Relaxed structures from a DFT study of Y on W's site at the 1/2⟨111⟩ edge dislocation in W (Im-3m)

They can include metastable forms and reference structures, such as a clean host or a free molecule. Learned potentials proposed many of the starting structures, and made any amorphous part.

The defect in the dipole's cell (W608Y), relaxed in PBEsol with the first 432 atoms held:
609
Lattice="39.8148 0 0 0.4843 31.2347 -2.5757 0 0 7.7272" pbc="T T T"
W 19.298 15.622 -1.289
W 0.711 15.689 -1.291
W 3.355 15.82 -1.294
W 16.659 15.759 -1.286
W 6.01 15.929 -1.294
W 14.012 15.882 -1.284
W 8.679 15.984 -1.291
W 11.351 15.967 -1.287
W 0.592 20.234 -1.29
W 3.272 20.339 -1.292
W 16.762 20.297 -1.286
W 5.967 20.417 -1.292
W 11.377 20.444 -1.288
W 14.076 20.389 -1.286
W 8.672 20.455 -1.29
W 3.152 24.807 -1.289
W 16.925 24.777 -1.291
W 5.909 24.88 -1.291
W 8.663 24.918 -1.29
W 11.415 24.911 -1.289
W 14.168 24.861 -1.289
W 40.011 29.091 -1.287
W 3.028 29.21 -1.289
W 17.08 29.177 -1.29
W 5.849 29.31 -1.29
W 14.257 29.289 -1.29
W 8.653 29.368 -1.291
W 11.45 29.361 -1.29
W 5.374 9.097 -0.057
W 7.901 9.272 -0.063
W 0.574 0.068 -0.001
W 17.627 0.074 -0.002
W 3.426 0.197 -0.001
W 14.772 0.211 -0.003
W 6.273 0.311 -0.003
W 11.928 0.324 0
W 9.102 0.365 -0.002
W 26.237 4.12 -0.001
W 29.012 4.095 0
W 31.789 4.123 0.001
W 23.455 4.192 0
W 34.573 4.195 0
W 20.657 4.295 0.002
W 37.372 4.295 -0.003
W 0.37 4.408 -0.006
W 17.84 4.415 0.005
W 3.21 4.536 -0.01
W 14.991 4.553 0.006
W 6.105 4.687 -0.01
W 12.079 4.715 -0.001
W 9.093 4.819 0
W 23.569 8.638 -0.002
W 26.292 8.576 -0.002
W 29.019 8.553 -0.001
W 31.748 8.574 0.001
W 34.474 8.634 0.002
W 20.855 8.729 0.001
W 37.193 8.722 -0.002
W 18.154 8.838 0.008
W 39.901 8.827 -0.008
W 2.76 8.949 -0.023
W 15.489 8.968 0.026
W 10.375 9.293 0.041
W 29.024 13.022 -0.001
W 31.713 13.048 0.002
W 23.664 13.137 -0.005
W 26.338 13.055 -0.004
W 34.39 13.124 0.003
W 37.052 13.234 0.002
W 21.007 13.252 -0.003
W 18.364 13.384 -0.001
W 39.701 13.363 0
W 2.523 13.502 -0.004
W 15.731 13.528 0.002
W 5.157 13.643 -0.005
W 7.801 13.742 -0.004
W 13.098 13.666 0.002
W 10.452 13.753 0
W 18.472 17.949 0.001
W 39.592 17.923 -0.003
W 2.43 18.047 -0.005
W 5.097 18.148 -0.005
W 15.82 18.071 0.002
W 7.779 18.21 -0.003
W 10.468 18.217 0
W 13.151 18.166 0.002
W 18.644 22.481 -0.005
W 2.308 22.552 -0.002
W 5.031 22.632 -0.004
W 15.933 22.578 -0.001
W 7.758 22.681 -0.003
W 10.486 22.687 -0.001
W 13.212 22.651 0
W 18.875 26.91 -0.005
W 2.158 26.983 0
W 16.072 27.02 -0.002
W 4.952 27.076 -0.002
W 7.733 27.134 -0.003
W 10.508 27.145 -0.002
W 13.285 27.104 -0.001
W 38.972 31.217 -0.001
W 12.895 9.13 0.063
W 7.845 6.914 1.249
W 22.458 2.027 1.288
W 36.509 2.071 1.286
W 19.623 2.152 1.289
W 39.346 2.193 1.285
W 2.385 2.325 1.284
W 16.77 2.29 1.288
W 13.895 2.44 1.286
W 5.261 2.468 1.286
W 8.141 2.579 1.282
W 11.014 2.568 1.288
W 28.098 6.325 1.287
W 30.85 6.332 1.288
W 22.591 6.436 1.289
W 25.346 6.362 1.287
W 33.605 6.383 1.288
W 19.829 6.534 1.292
W 36.365 6.465 1.286
W 17.058 6.646 1.3
W 39.13 6.564 1.281
W 2.091 6.674 1.271
W 4.908 6.789 1.259
W 14.248 6.765 1.31
W 11.331 6.902 1.325
W 25.418 10.831 1.284
W 28.12 10.79 1.286
W 30.826 10.796 1.288
W 33.528 10.847 1.29
W 22.728 10.913 1.284
W 36.219 10.936 1.29
W 20.054 11.022 1.287
W 38.894 11.047 1.287
W 17.401 11.149 1.293
W 1.731 11.175 1.279
W 4.355 11.326 1.27
W 14.775 11.3 1.302
W 6.958 11.479 1.267
W 9.565 11.543 1.288
W 12.173 11.461 1.306
W 22.818 15.442 1.283
W 36.124 15.464 1.291
W 20.178 15.576 1.285
W 38.766 15.598 1.287
W 1.592 15.734 1.284
W 17.539 15.714 1.289
W 14.896 15.844 1.292
W 4.239 15.86 1.281
W 12.24 15.945 1.29
W 6.899 15.955 1.283
W 9.57 15.986 1.287
W 1.483 20.271 1.284
W 17.653 20.261 1.288
W 4.169 20.369 1.283
W 6.868 20.435 1.285
W 12.278 20.431 1.289
W 14.973 20.361 1.29
W 9.574 20.457 1.287
W 1.309 24.746 1.289
W 17.845 24.745 1.283
W 4.072 24.835 1.286
W 15.086 24.836 1.286
W 6.828 24.898 1.285
W 9.58 24.921 1.286
W 12.332 24.899 1.287
W 1.141 29.131 1.288
W 18.025 29.135 1.285
W 3.97 29.246 1.286
W 6.786 29.336 1.285
W 12.383 29.343 1.285
W 15.196 29.255 1.286
W 9.586 29.374 1.285
W 3.644 8.994 2.544
W 6.228 9.16 2.504
W 8.746 9.3 2.54
W 18.579 0.028 2.575
W 1.525 0.112 2.575
W 4.377 0.238 2.574
W 15.724 0.166 2.573
W 7.218 0.338 2.571
W 12.874 0.291 2.574
W 10.042 0.362 2.574
W 27.163 4.106 2.575
W 29.937 4.099 2.576
W 32.716 4.143 2.576
W 24.384 4.164 2.575
W 35.505 4.226 2.575
W 21.591 4.258 2.577
W 38.308 4.331 2.572
W 1.313 4.449 2.568
W 18.781 4.373 2.579
W 15.946 4.505 2.583
W 4.167 4.583 2.566
W 7.089 4.737 2.574
W 13.058 4.661 2.581
W 10.076 4.81 2.566
W 24.476 8.614 2.573
W 27.2 8.563 2.574
W 29.928 8.555 2.576
W 32.656 8.59 2.577
W 21.758 8.696 2.575
W 35.381 8.661 2.577
W 19.052 8.8 2.581
W 38.098 8.755 2.572
W 0.982 8.865 2.564
W 16.375 8.921 2.593
W 13.754 9.07 2.625
W 11.222 9.255 2.642
W 27.232 13.038 2.573
W 29.921 13.024 2.576
W 24.554 13.105 2.571
W 32.607 13.068 2.578
W 21.891 13.211 2.572
W 35.28 13.158 2.579
W 19.244 13.339 2.574
W 37.936 13.276 2.577
W 0.766 13.408 2.574
W 16.608 13.479 2.577
W 3.401 13.55 2.571
W 13.976 13.623 2.578
W 6.037 13.683 2.571
W 11.336 13.732 2.577
W 8.685 13.758 2.573
W 19.353 17.905 2.576
W 0.66 17.966 2.572
W 16.705 18.033 2.577
W 3.317 18.084 2.57
W 14.043 18.138 2.578
W 5.99 18.174 2.571
W 8.675 18.219 2.573
W 11.364 18.205 2.576
W 0.498 22.487 2.577
W 16.838 22.548 2.574
W 3.215 22.581 2.572
W 14.12 22.63 2.576
W 5.939 22.653 2.572
W 8.667 22.688 2.573
W 11.395 22.68 2.575
W 40.102 26.911 2.577
W 3.09 27.016 2.574
W 17.005 26.986 2.572
W 5.88 27.1 2.573
W 8.658 27.144 2.573
W 11.433 27.137 2.574
W 14.212 27.08 2.574
W 20.015 31.216 2.575
W 3.022 6.712 3.841
W 5.87 6.835 3.829
W 5.223 11.382 3.842
W 7.826 11.514 3.846
W 20.57 2.109 3.864
W 37.454 2.111 3.861
W 0.48 2.236 3.86
W 17.724 2.243 3.864
W 3.342 2.372 3.86
W 14.856 2.39 3.862
W 6.223 2.512 3.862
W 11.973 2.532 3.86
W 9.099 2.584 3.859
W 26.263 6.345 3.862
W 29.015 6.322 3.863
W 31.768 6.345 3.864
W 23.51 6.408 3.863
W 34.524 6.407 3.863
W 20.75 6.499 3.866
W 37.286 6.497 3.86
W 0.238 6.599 3.854
W 17.984 6.607 3.872
W 15.193 6.724 3.884
W 8.96 6.919 3.85
W 12.319 6.864 3.899
W 26.318 10.813 3.861
W 29.022 10.786 3.862
W 31.728 10.808 3.864
W 23.624 10.882 3.859
W 34.427 10.874 3.866
W 20.943 10.983 3.861
W 37.113 10.971 3.865
W 18.283 11.105 3.866
W 39.78 11.088 3.86
W 2.609 11.222 3.852
W 15.648 11.246 3.874
W 13.041 11.413 3.883
W 10.437 11.53 3.874
W 21.058 15.53 3.86
W 37.005 15.508 3.865
W 39.646 15.643 3.862
W 18.419 15.668 3.863
W 2.473 15.778 3.858
W 15.778 15.802 3.867
W 5.124 15.897 3.857
W 13.127 15.916 3.867
W 7.788 15.974 3.86
W 10.46 15.981 3.864
W 18.542 20.222 3.863
W 2.377 20.306 3.859
W 15.868 20.331 3.865
W 5.068 20.395 3.859
W 7.77 20.447 3.861
W 13.178 20.412 3.865
W 10.476 20.453 3.863
W 2.231 24.778 3.863
W 16.005 24.808 3.861
W 4.99 24.859 3.861
W 7.746 24.911 3.861
W 10.498 24.919 3.862
W 13.25 24.882 3.862
W 18.971 29.092 3.86
W 2.086 29.171 3.863
W 16.137 29.217 3.861
W 4.91 29.28 3.861
W 13.319 29.319 3.861
W 7.72 29.356 3.861
W 10.518 29.371 3.861
W 16.676 0.12 5.149
W 5.325 0.277 5.149
W 13.822 0.253 5.149
W 8.161 0.356 5.148
W 36.438 4.259 5.149
W 39.246 4.369 5.146
W 2.259 4.491 5.142
W 5.133 4.634 5.141
W 11.078 4.768 5.137
W 25.384 8.593 5.149
W 39.001 8.79 5.146
W 1.873 8.905 5.135
W 4.513 9.043 5.108
W 7.064 9.223 5.073
W 28.128 13.027 5.149
W 25.445 13.078 5.147
W 22.777 13.173 5.147
W 20.125 13.295 5.148
W 1.645 13.455 5.149
W 4.278 13.598 5.146
W 6.918 13.717 5.147
W 38.711 17.879 5.149
W 1.544 18.008 5.147
W 4.206 18.118 5.146
W 6.884 18.195 5.147
W 17.742 22.515 5.148
W 4.122 22.608 5.147
W 6.848 22.669 5.148
W 17.939 26.949 5.147
W 6.806 27.119 5.148
W 9.583 27.148 5.149
W 15.141 27.052 5.149
W 39.438 0.025 5.15
W 2.475 0.155 5.151
W 10.984 0.347 5.151
W 25.311 4.14 5.151
W 28.088 4.098 5.151
W 30.863 4.108 5.152
W 22.524 4.224 5.152
W 33.644 4.167 5.151
W 19.72 4.334 5.154
W 16.896 4.459 5.158
W 14.028 4.606 5.156
W 8.095 4.783 5.159
W 28.11 8.556 5.15
W 30.838 8.562 5.152
W 33.565 8.611 5.153
W 22.663 8.666 5.15
W 36.287 8.69 5.151
W 19.952 8.763 5.154
W 17.263 8.878 5.163
W 14.616 9.017 5.187
W 12.057 9.2 5.225
W 9.556 9.3 5.156
W 30.817 13.033 5.152
W 33.499 13.094 5.154
W 36.167 13.195 5.154
W 38.819 13.319 5.152
W 17.486 13.431 5.151
W 14.854 13.577 5.154
W 12.218 13.703 5.154
W 9.568 13.762 5.15
W 20.233 17.86 5.15
W 17.589 17.992 5.153
W 14.932 18.106 5.154
W 9.572 18.221 5.15
W 12.259 18.189 5.153
W 1.403 22.52 5.151
W 15.027 22.606 5.151
W 9.577 22.69 5.15
W 12.304 22.668 5.151
W 1.223 26.947 5.152
W 4.022 27.047 5.15
W 12.358 27.123 5.15
W 20.968 31.17 5.151
W 38.021 31.173 5.15
W 35.567 2.032 6.438
W 21.515 2.067 6.44
W 18.675 2.197 6.44
W 38.399 2.151 6.436
W 1.431 2.28 6.436
W 15.814 2.339 6.439
W 4.301 2.42 6.437
W 12.933 2.49 6.436
W 7.182 2.55 6.436
W 10.057 2.582 6.439
W 27.181 6.332 6.438
W 29.933 6.325 6.439
W 24.428 6.383 6.439
W 32.686 6.362 6.44
W 35.444 6.435 6.438
W 21.671 6.467 6.441
W 38.208 6.53 6.435
W 1.163 6.636 6.426
W 18.907 6.569 6.446
W 3.961 6.749 6.413
W 6.849 6.882 6.393
W 27.219 10.799 6.437
W 29.924 10.788 6.439
W 32.629 10.825 6.441
W 21.835 10.947 6.436
W 24.52 10.855 6.435
W 35.324 10.903 6.442
W 38.005 11.008 6.439
W 0.849 11.131 6.433
W 19.167 11.063 6.44
W 16.523 11.196 6.447
W 3.483 11.273 6.424
W 6.089 11.435 6.417
W 8.694 11.537 6.429
W 21.938 15.485 6.435
W 37.886 15.553 6.44
W 16.128 6.685 6.456
W 13.293 6.811 6.466
W 10.273 6.922 6.451
W 13.906 11.357 6.457
W 11.304 11.501 6.455
W 28.146 24.285 -1.41
W 27.286 19.726 -1.31
W 29.91 19.671 -1.286
W 32.519 19.793 -1.267
W 24.694 19.898 -1.305
W 22.074 20.049 -1.297
W 35.123 19.964 -1.275
W 37.752 20.11 -1.284
W 19.43 20.181 -1.29
W 25.25 24.445 -1.318
W 31.806 24.362 -1.251
W 34.657 24.491 -1.269
W 22.449 24.559 -1.304
W 37.441 24.606 -1.276
W 0.391 24.712 -1.285
W 19.683 24.673 -1.297
W 28.52 28.662 -1.298
W 31.415 28.684 -1.282
W 25.639 28.775 -1.294
W 34.304 28.828 -1.282
W 22.762 28.917 -1.293
W 19.914 29.049 -1.291
W 37.169 28.965 -1.284
W 29.067 21.816 -0.051
W 26.572 22.074 -0.059
W 26.374 17.534 -0.004
W 29.028 17.463 -0.001
W 31.685 17.51 0.001
W 34.325 17.637 0.004
W 23.741 17.67 -0.005
W 21.111 17.814 -0.001
W 36.955 17.785 0.001
W 23.99 22.23 -0.032
W 34.099 22.192 0.035
W 36.731 22.335 0.014
W 21.334 22.365 -0.011
W 39.414 22.451 0.004
W 27.45 26.494 -0.016
W 30.547 26.529 -0.047
W 33.484 26.614 0.015
W 24.525 26.663 -0.017
W 21.685 26.79 -0.01
W 36.346 26.753 0.011
W 39.168 26.874 0.003
W 27.607 30.899 -0.002
W 30.434 30.884 0.003
W 24.763 31.002 0.001
W 33.269 30.965 0
W 21.913 31.129 0
W 36.122 31.09 -0.001
W 31.553 21.999 0.062
W 26.183 24.394 1.246
W 25.276 1.928 1.287
W 28.079 1.874 1.288
W 30.874 1.888 1.289
W 33.685 1.964 1.289
W 25.467 15.326 1.282
W 28.133 15.256 1.285
W 30.81 15.261 1.29
W 33.476 15.34 1.293
W 28.155 19.681 1.275
W 30.79 19.686 1.301
W 25.56 19.839 1.266
W 33.385 19.851 1.309
W 22.951 20.001 1.276
W 35.996 20.016 1.297
W 20.314 20.139 1.284
W 38.634 20.153 1.289
Y 29.487 24.257 1.289
W 32.783 24.402 1.328
W 23.381 24.523 1.265
W 35.584 24.531 1.309
W 20.603 24.636 1.278
W 38.364 24.643 1.295
W 26.594 28.732 1.277
W 29.489 28.662 1.289
W 32.385 28.737 1.299
W 23.72 28.87 1.282
W 35.26 28.875 1.293
W 20.862 29.005 1.283
W 38.118 29.008 1.29
W 27.391 21.992 2.514
W 24.849 22.18 2.537
W 27.258 17.502 2.574
W 29.915 17.465 2.576
W 32.569 17.545 2.579
W 24.618 17.622 2.57
W 35.202 17.687 2.579
W 21.989 17.767 2.573
W 37.834 17.832 2.575
W 29.875 21.818 2.634
W 32.372 22.085 2.633
W 34.96 22.242 2.605
W 22.222 22.324 2.559
W 19.543 22.442 2.569
W 37.621 22.376 2.584
W 28.428 26.528 2.625
W 31.524 26.499 2.592
W 25.49 26.607 2.56
W 22.628 26.747 2.563
W 34.448 26.67 2.592
W 37.289 26.795 2.583
W 19.807 26.872 2.569
W 28.55 30.883 2.573
W 31.377 30.902 2.579
W 25.716 30.961 2.577
W 34.222 31.007 2.575
W 22.864 31.086 2.575
W 37.072 31.132 2.575
W 26.425 19.781 3.842
W 23.823 19.95 3.849
W 27.163 24.356 3.827
W 24.309 24.483 3.844
W 21.525 24.598 3.849
W 26.211 1.904 3.863
W 29.01 1.87 3.864
W 31.809 1.907 3.864
W 23.398 1.993 3.863
W 34.624 1.996 3.864
W 29.025 15.247 3.862
W 26.354 15.296 3.858
W 31.7 15.281 3.867
W 23.699 15.401 3.857
W 34.361 15.378 3.868
W 29.035 19.669 3.862
W 31.659 19.734 3.886
W 34.251 19.912 3.879
W 21.196 20.094 3.857
W 36.873 20.064 3.87
W 39.52 20.194 3.863
W 33.717 24.453 3.893
W 36.517 24.567 3.878
W 18.763 24.709 3.858
W 39.284 24.678 3.869
W 27.564 28.681 3.859
W 30.458 28.664 3.875
W 24.676 28.822 3.857
W 33.34 28.781 3.87
W 36.218 28.922 3.868
W 21.812 28.961 3.859
W 39.066 29.05 3.865
W 30.826 24.289 3.987
W 25.495 17.575 5.145
W 22.866 17.719 5.148
W 28.232 21.933 5.085
W 25.711 22.125 5.103
W 23.106 22.279 5.131
W 20.44 22.404 5.142
W 26.452 26.56 5.143
W 23.575 26.706 5.139
W 20.745 26.831 5.143
W 28.142 17.476 5.151
W 30.801 17.481 5.151
W 33.448 17.588 5.156
W 36.078 17.737 5.153
W 30.712 21.941 5.223
W 33.236 22.137 5.197
W 35.846 22.291 5.169
W 38.516 22.414 5.158
W 29.488 26.397 5.152
W 32.522 26.566 5.16
W 35.399 26.712 5.163
W 38.23 26.835 5.157
W 26.659 30.935 5.152
W 29.492 30.872 5.152
W 32.325 30.938 5.152
W 23.815 31.042 5.151
W 35.171 31.047 5.151
W 27.146 1.886 6.439
W 29.94 1.875 6.44
W 32.745 1.931 6.441
W 24.336 1.961 6.438
W 29.918 15.249 6.44
W 27.243 15.272 6.435
W 32.589 15.307 6.444
W 24.582 15.361 6.433
W 35.244 15.419 6.444
